Relaxed crystal structures

Yb2SnH2 (I4/mmm), relaxed in r2SCAN:
{"group": "I4/mmm", "cell": {"a": 3.665, "c": 13.09}, "sites": [["Yb", "4e", 0, 0, 0.3463], ["Sn", "2a", 0, 0, 0], ["H", "4d", 0, 0.5, 0.25]]}

LaYbInH2 (I4mm), relaxed in r2SCAN:
{"group": "I4mm", "cell": {"a": 3.889, "c": 13.012}, "sites": [["Yb", "2a", 0, 0, 0.353], ["La", "2a", 0, 0, 0.6582], ["In", "2a", 0, 0, -0.0029], ["H", "4b", 0, 0.5, 0.2631]]}

YbYInH2 (I4mm), relaxed in r2SCAN:
{"group": "I4mm", "cell": {"a": 3.709, "c": 12.811}, "sites": [["Yb", "2a", 0, 0, 0.3445], ["Y", "2a", 0, 0, 0.6547], ["In", "2a", 0, 0, -0.0022], ["H", "4b", 0, 0.5, 0.247]]}

YbGaH (Cmcm), relaxed in r2SCAN:
{"group": "Cmcm", "cell": {"a": 3.729, "b": 12.362, "c": 4.14}, "sites": [["Yb", "4c", 0, 0.1628, 0.25], ["Ga", "4c", 0, 0.4479, 0.25], ["H", "4c", 0, 0.7574, 0.25]]}

YbZnAlH (P4/nmm), relaxed in PBE:
{"group": "P4/nmm", "origin": 2, "cell": {"a": 4.057, "c": 7.594}, "sites": [["Yb", "2c", 0.25, 0.25, 0.1437], ["Zn", "2c", 0.25, 0.25, 0.7168], ["Al", "2b", 0.75, 0.25, 0.5], ["H", "2a", 0.75, 0.25, 0]]}

YbZnAlH (P4/nmm), relaxed in r2SCAN:
{"group": "P4/nmm", "origin": 2, "cell": {"a": 4.018, "c": 7.572}, "sites": [["Yb", "2c", 0.25, 0.25, 0.1437], ["Zn", "2c", 0.25, 0.25, 0.7139], ["Al", "2b", 0.75, 0.25, 0.5], ["H", "2a", 0.75, 0.25, 0]]}

YbZnGaH (P4/nmm), relaxed in PBE:
{"group": "P4/nmm", "origin": 2, "cell": {"a": 4.062, "c": 7.557}, "sites": [["Yb", "2c", 0.25, 0.25, 0.1439], ["Zn", "2c", 0.25, 0.25, 0.7197], ["Ga", "2b", 0.75, 0.25, 0.5], ["H", "2a", 0.75, 0.25, 0]]}

YbMgGaH (P4/nmm), relaxed in PBE:
{"group": "P4/nmm", "origin": 2, "cell": {"a": 4.118, "c": 8.283}, "sites": [["Yb", "2c", 0.25, 0.25, 0.1285], ["Ga", "2c", 0.25, 0.25, 0.7351], ["Mg", "2b", 0.75, 0.25, 0.5], ["H", "2a", 0.75, 0.25, 0]]}

YbCuGeH (P4/nmm), relaxed in PBE:
{"group": "P4/nmm", "origin": 2, "cell": {"a": 4.002, "c": 7.293}, "sites": [["Yb", "2c", 0.25, 0.25, 0.1512], ["Ge", "2c", 0.25, 0.25, 0.6936], ["Cu", "2b", 0.75, 0.25, 0.5], ["H", "2a", 0.75, 0.25, 0]]}

YbCuSiH (P4/nmm), relaxed in PBE:
{"group": "P4/nmm", "origin": 2, "cell": {"a": 3.945, "c": 7.16}, "sites": [["Yb", "2c", 0.25, 0.25, 0.1524], ["Si", "2c", 0.25, 0.25, 0.6863], ["Cu", "2b", 0.75, 0.25, 0.5], ["H", "2a", 0.75, 0.25, 0]]}

YbZnGaH (P4/nmm), relaxed in r2SCAN:
{"group": "P4/nmm", "origin": 2, "cell": {"a": 4.022, "c": 7.469}, "sites": [["Yb", "2c", 0.25, 0.25, 0.1452], ["Ga", "2c", 0.25, 0.25, 0.7063], ["Zn", "2b", 0.75, 0.25, 0.5], ["H", "2a", 0.75, 0.25, 0]]}

LuZnAlH (P4/nmm), relaxed in r2SCAN:
{"group": "P4/nmm", "origin": 2, "cell": {"a": 3.953, "c": 7.318}, "sites": [["Lu", "2c", 0.25, 0.25, 0.1469], ["Zn", "2c", 0.25, 0.25, 0.7244], ["Al", "2b", 0.75, 0.25, 0.5], ["H", "2a", 0.75, 0.25, 0]]}
